Relaxed structures: P42/mnm MgF2(101) on P42/mnm GeO2(101)

1 cell of MgF2(101) on 1 of GeO2(101), with [010] along [010]; the film is strained by −4.1% and −4.3% in the plane and +3.5% along its normal. The learned potential PET-MAD placed the film on the substrate, for up to three pairs of terminations. DFT then relaxed up to 6 Å on each side of the interface, with the rest of the substrate held and the rest of the film rigid, and the same atoms of each slab alone.

The interface (32 F, 16 Ge, 16 Mg and 32 O atoms), relaxed in r2SCAN+rVV10:
96
Lattice="4.3996 0 0 0 5.2558 0 0 0 53.76" pbc="T T F"
O 0.731 1.678 7.164
O 1.466 4.305 7.166
Ge 0.379 0.202 8.037
Ge 1.815 2.829 8.037
O 2.976 1.628 8.72
O 3.619 4.257 8.726
O 0.921 0.387 9.762
O 1.278 3.014 9.762
Ge 2.243 1.548 10.449
Ge 4.356 4.176 10.451
O 3.079 0.058 11.199
O 3.519 2.686 11.2
O 1.348 1.473 12.12
O 0.853 4.1 12.119
Ge 0 2.609 12.86
Ge 2.2 5.237 12.86
O 3.544 1.106 13.595
O 3.055 3.734 13.595
O 0.856 2.539 14.532
O 1.344 5.167 14.532
Ge 0 1.036 15.267
Ge 2.2 3.664 15.267
O 3.055 2.161 16.002
O 3.544 4.789 16.002
O 0.856 0.966 16.939
O 1.344 3.594 16.939
Ge 2.2 2.091 17.674
Ge 0 4.719 17.674
O 3.055 0.588 18.409
O 3.544 3.216 18.409
O 1.344 2.021 19.345
O 0.856 4.649 19.345
Ge 2.2 0.518 20.081
Ge 0 3.146 20.081
O 3.551 1.646 20.816
O 3.048 4.274 20.816
O 1.339 0.453 21.749
O 0.86 3.081 21.749
Ge 0.022 1.584 22.49
Ge 2.177 4.211 22.49
O 3.53 0.086 23.187
O 3.069 2.713 23.188
O 0.878 1.486 24.182
O 1.321 4.114 24.182
Ge 2.304 2.6 24.861
Ge 4.295 5.228 24.861
O 3.114 1.163 25.638
O 3.485 3.792 25.638
F 1.38 2.603 26.613
F 0.819 5.231 26.613
Mg 2.251 1.004 27.437
Mg 4.348 3.631 27.437
F 3.516 2.131 28.318
F 3.083 4.759 28.318
F 1.316 0.976 29.225
F 0.884 3.604 29.225
Mg 0.009 2.09 30.086
Mg 2.191 4.718 30.086
F 3.525 0.565 30.915
F 3.074 3.193 30.915
F 0.871 2.046 31.884
F 1.33 4.674 31.885
Mg 0 0.519 32.713
Mg 2.2 3.146 32.714
F 3.046 1.595 33.523
F 3.554 4.221 33.523
F 0.848 0.474 34.518
F 1.352 3.103 34.519
Mg 2.2 1.552 35.329
Mg 0 4.18 35.328
F 3.046 0.001 36.137
F 3.554 2.627 36.138
F 1.352 1.508 37.134
F 0.848 4.136 37.133
Mg 0 2.586 37.943
Mg 2.2 5.213 37.943
F 3.554 1.032 38.752
F 3.046 3.662 38.752
F 0.848 2.541 39.747
F 1.352 5.169 39.749
Mg 0 0.991 40.557
Mg 2.2 3.619 40.558
F 3.046 2.067 41.367
F 3.554 4.694 41.367
F 0.827 0.985 42.375
F 1.373 3.609 42.376
Mg 2.185 2.048 43.185
Mg 0.017 4.676 43.184
F 3.003 0.457 43.933
F 3.601 3.082 43.933
F 1.414 2.046 45.064
F 0.79 4.674 45.065
Mg 2.32 0.426 45.776
Mg 4.286 3.054 45.778
F 3.668 1.479 46.602
F 2.934 4.106 46.599

The strained slab of P42/mnm MgF2(101) alone (32 F and 16 Mg atoms), relaxed in r2SCAN+rVV10:
48
Lattice="4.3996 0 0 0 5.2558 0 0 0 33.6" pbc="T T F"
F 0.726 0.043 6.839
F 1.471 2.669 6.837
Mg 2.083 1.093 7.657
Mg 0.116 3.72 7.658
F 3.623 2.09 8.364
F 2.977 4.718 8.363
F 1.416 1.069 9.509
F 0.784 3.696 9.509
Mg 4.382 2.091 10.248
Mg 2.218 4.718 10.248
F 3.598 0.507 11.045
F 3.001 3.135 11.044
F 0.81 2.098 12.078
F 1.393 4.726 12.078
Mg 0.001 0.519 12.874
Mg 2.201 3.147 12.875
F 3.048 1.595 13.684
F 3.555 4.222 13.684
F 0.85 0.475 14.679
F 1.353 3.103 14.68
Mg 2.201 1.552 15.49
Mg 0.001 4.18 15.489
F 3.048 0.001 16.298
F 3.555 2.627 16.299
F 1.353 1.508 17.295
F 0.85 4.136 17.294
Mg 0.001 2.586 18.104
Mg 2.201 5.213 18.104
F 3.555 1.033 18.913
F 3.048 3.662 18.913
F 0.85 2.542 19.908
F 1.353 5.17 19.91
Mg 0.001 0.991 20.718
Mg 2.201 3.619 20.719
F 3.048 2.068 21.528
F 3.555 4.694 21.528
F 0.829 0.985 22.536
F 1.374 3.61 22.537
Mg 2.186 2.048 23.346
Mg 0.019 4.676 23.345
F 3.005 0.457 24.094
F 3.602 3.082 24.094
F 1.415 2.046 25.226
F 0.792 4.675 25.226
Mg 2.321 0.427 25.938
Mg 4.287 3.054 25.939
F 3.67 1.479 26.763
F 2.936 4.107 26.76
